Relaxed structures from a DFT study of one Al atom on free-standing monolayer 1H-MoSe2 with a vacancy of one Mo and all its six Se neighbours

They can include metastable forms and reference structures, such as a clean host or a free molecule. Learned potentials proposed many of the starting structures, and made any amorphous part.

A slab (AlMo26Se48, net moment 1 μB), relaxed in r2SCAN+rVV10:
75
Lattice="14.8664 8.5831 0 -14.8664 8.5831 0 0 0 17" pbc="T T F"
Se -1.602 4.596 6.866
Se 1.6 4.596 6.866
Se -4.931 4.721 6.857
Se 4.929 4.721 6.857
Se -6.642 7.634 6.856
Se -3.291 7.597 6.856
Se -0.001 7.592 6.851
Se 3.29 7.597 6.856
Se 6.64 7.634 6.856
Se -10.082 7.665 6.862
Se 10.079 7.665 6.862
Se -11.794 10.355 6.854
Se 11.792 10.355 6.854
Se -8.314 10.49 6.856
Se -4.935 10.515 6.856
Se -1.621 10.539 6.859
Se 1.62 10.54 6.859
Se 4.933 10.515 6.856
Se 8.312 10.49 6.856
Se -6.577 13.367 6.851
Se 6.575 13.367 6.85
Se -3.186 13.478 6.864
Se 3.184 13.478 6.864
Se -0.001 13.656 6.857
Al -0.002 0.017 8.5
Mo -1.415 2.679 8.5
Mo 1.413 2.679 8.5
Mo 4.858 2.804 8.5
Mo -0.001 5.646 8.5
Mo -6.613 5.708 8.5
Mo -3.274 5.654 8.5
Mo 3.273 5.654 8.5
Mo 6.611 5.708 8.5
Mo 9.973 5.756 8.5
Mo -11.833 8.46 8.5
Mo 11.83 8.459 8.5
Mo -8.334 8.589 8.5
Mo -4.956 8.582 8.5
Mo -1.638 8.585 8.5
Mo 1.636 8.585 8.5
Mo 4.954 8.582 8.5
Mo 8.331 8.589 8.5
Mo 10.006 11.387 8.5
Mo -6.616 11.453 8.5
Mo -3.261 11.504 8.5
Mo 3.26 11.504 8.5
Mo 6.615 11.454 8.5
Mo -0.001 11.569 8.5
Mo 4.892 14.34 8.5
Mo -1.636 14.617 8.5
Mo 1.633 14.617 8.5
Se -1.602 4.596 10.134
Se 1.6 4.596 10.134
Se -4.931 4.721 10.143
Se 4.929 4.721 10.143
Se -6.642 7.634 10.144
Se -3.291 7.597 10.144
Se -0.001 7.592 10.149
Se 3.29 7.597 10.143
Se 6.64 7.634 10.144
Se -10.082 7.665 10.138
Se 10.079 7.665 10.138
Se -11.794 10.355 10.146
Se 11.792 10.355 10.146
Se -8.314 10.49 10.144
Se -4.935 10.515 10.144
Se -1.621 10.539 10.141
Se 1.62 10.54 10.141
Se 4.933 10.515 10.144
Se 8.312 10.49 10.144
Se -6.577 13.367 10.149
Se 6.575 13.367 10.15
Se -3.186 13.478 10.136
Se 3.184 13.478 10.136
Se -0.001 13.655 10.143

A slab (Mo26Se48, net moment 2 μB), relaxed in r2SCAN+rVV10:
74
Lattice="14.8664 8.5831 0 -14.8664 8.5831 0 0 0 17" pbc="T T F"
Se -1.597 4.702 6.815
Se 1.603 4.717 6.807
Se -9.979 7.587 6.815
Se 0 7.648 6.847
Se 9.978 7.585 6.816
Se -6.641 13.311 6.847
Se 6.635 13.315 6.849
Se -3.301 13.389 6.807
Se 3.289 13.4 6.815
Se -4.893 4.679 6.859
Se 4.891 4.686 6.855
Se -6.616 7.592 6.85
Se -3.29 7.61 6.851
Se 3.29 7.619 6.851
Se 6.613 7.595 6.851
Se -11.889 10.283 6.921
Se 11.903 10.273 6.942
Se 8.348 10.449 6.858
Se -8.356 10.451 6.862
Se -4.971 10.476 6.851
Se 4.965 10.485 6.85
Se -1.631 10.555 6.854
Se 1.62 10.563 6.862
Se 0 13.706 6.921
Mo -1.329 2.931 8.499
Mo 1.356 2.947 8.5
Mo -6.571 5.671 8.5
Mo -3.263 5.677 8.5
Mo 0.003 5.713 8.5
Mo 3.269 5.686 8.501
Mo 6.568 5.671 8.5
Mo 11.648 8.238 8.499
Mo -11.64 8.277 8.5
Mo -8.302 8.536 8.501
Mo 8.299 8.54 8.5
Mo -4.96 8.559 8.5
Mo -1.646 8.612 8.5
Mo 1.644 8.613 8.5
Mo 4.956 8.567 8.5
Mo 10.042 11.346 8.5
Mo -10.052 11.358 8.501
Mo -6.655 11.405 8.5
Mo 6.652 11.406 8.5
Mo -3.308 11.46 8.5
Mo 3.306 11.474 8.5
Mo -0.016 11.578 8.5
Mo -4.963 14.276 8.5
Mo 4.956 14.284 8.5
Mo -1.892 14.488 8.499
Mo 1.86 14.494 8.499
Se -4.893 4.679 10.141
Se 4.892 4.686 10.146
Se -3.289 7.61 10.149
Se 3.29 7.619 10.15
Se 6.613 7.596 10.149
Se -11.889 10.283 10.079
Se 11.904 10.273 10.057
Se 8.349 10.449 10.142
Se -8.355 10.451 10.139
Se -4.971 10.477 10.15
Se -1.631 10.555 10.146
Se 1.619 10.563 10.138
Se 0 13.708 10.078
Se -1.597 4.702 10.185
Se 1.602 4.716 10.193
Se -9.979 7.588 10.185
Se -6.616 7.592 10.15
Se 0 7.648 10.153
Se 9.979 7.585 10.184
Se 4.965 10.485 10.15
Se -6.641 13.312 10.153
Se 6.635 13.315 10.152
Se -3.301 13.389 10.193
Se 3.288 13.401 10.185
